Relaxed surfaces of Mn3Fe2Si3 (P63/mcm)

Miller indices refer to the conventional cell with roughly a = 6.8 Å, c = 4.7 Å. A slab's termination, or an adsorbate's site, needn't be the most stable one. Unless it was free, the lattice is the bulk crystal's, which may come from another functional.

A (0001) slab with O added as an adsorbate (Fe8Mn12OSi12, net moment 48 μB), relaxed in RPBE with the first 17 atoms held:
33
Lattice="6.9414 0 0 -3.4707 6.0115 0 0 0 23.7734" pbc="T T F"
Fe 3.471 2.004 6.041
Si 1.365 2.418 7.003
Si -2.06 3.62 7.003
Si 0.694 5.985 7.003
Mn 1.688 0.015 7.238
Mn 6.084 1.454 7.238
Mn 2.64 4.542 7.238
Fe 0 4.008 8.076
Fe 3.471 2.004 8.336
Mn 0.832 1.445 9.455
Si -1.39 2.426 9.469
Si 2.064 3.594 9.469
Mn -2.635 4.568 9.455
Si -0.674 6.002 9.469
Mn 1.803 6.009 9.455
Fe 0 4.008 10.549
Fe 3.471 2.004 10.725
Si 4.157 0.012 11.837
Mn -0.831 1.444 11.798
Si 1.403 2.405 11.837
Si 4.852 3.594 11.837
Mn 2.635 4.57 11.798
Mn -1.804 6.009 11.798
Fe 0 4.008 12.918
Fe 3.471 2.004 13.178
Si 2.857 0.013 14.176
Mn 0.795 1.426 14.156
Si 5.502 2.468 14.176
Si 2.053 3.531 14.176
Mn -2.633 4.61 14.156
Mn 1.839 5.987 14.156
O 0 0 15.169
Fe 0 4.008 15.225

A (0001) slab with O added as an adsorbate (Fe8Mn12OSi12, net moment 47.5 μB), relaxed in RPBE with the first 17 atoms held:
33
Lattice="6.9414 0 0 -3.4707 6.0115 0 0 0 23.7734" pbc="T T F"
Fe 3.471 2.004 6.041
Si 1.365 2.418 7.003
Si -2.06 3.62 7.003
Si 0.694 5.985 7.003
Mn 1.688 0.015 7.238
Mn 6.084 1.454 7.238
Mn 2.64 4.542 7.238
Fe 0 4.008 8.076
Fe 3.471 2.004 8.336
Mn 0.832 1.445 9.455
Si -1.39 2.426 9.469
Si 2.064 3.594 9.469
Mn -2.635 4.568 9.455
Si -0.674 6.002 9.469
Mn 1.803 6.009 9.455
Fe 0 4.008 10.549
Fe 3.471 2.004 10.725
Mn 1.662 0.016 11.814
Si 4.149 0.008 11.796
Mn -0.816 1.438 11.805
Si 1.405 2.429 11.85
Si -2.068 3.588 11.809
Mn 2.647 4.577 11.775
Fe 0.023 4.023 12.971
Fe 3.446 2.008 13.156
Mn -2.632 4.603 14.002
Mn 1.825 5.976 13.996
Si 2.774 0.028 14.203
Mn 0.777 1.491 14.183
Si 5.453 2.411 14.17
Si 2.204 3.584 14.401
Fe -0.131 4.005 15.28
O 1.364 2.828 15.698

A (0001) slab with O added as an adsorbate (Fe8Mn12OSi12, net moment 47.5 μB), relaxed in RPBE with the first 17 atoms held:
33
Lattice="6.9414 0 0 -3.4707 6.0115 0 0 0 23.7734" pbc="T T F"
Fe 3.471 2.004 6.041
Si 1.365 2.418 7.003
Si -2.06 3.62 7.003
Si 0.694 5.985 7.003
Mn 1.688 0.015 7.238
Mn 6.084 1.454 7.238
Mn 2.64 4.542 7.238
Fe 0 4.008 8.076
Fe 3.471 2.004 8.336
Mn 0.832 1.445 9.455
Si -1.39 2.426 9.469
Si 2.064 3.594 9.469
Mn -2.635 4.568 9.455
Si -0.674 6.002 9.469
Mn 1.803 6.009 9.455
Fe 0 4.008 10.549
Fe 3.471 2.004 10.725
Mn 1.674 0.009 11.786
Si 4.15 0.009 11.827
Si 1.392 2.415 11.808
Si 4.856 3.604 11.777
Mn 2.631 4.569 11.809
Mn 6.088 1.466 11.851
Fe -0.016 3.995 12.966
Fe 3.46 2.023 13.183
Mn -2.625 4.605 13.985
Mn 0.803 1.45 14.097
Mn 1.782 5.989 14.144
Si 2.766 0.067 14.22
Si 2.103 3.594 14.23
Si 5.437 2.518 14.266
Fe 0.028 4.141 15.245
O 6.131 1.348 15.329
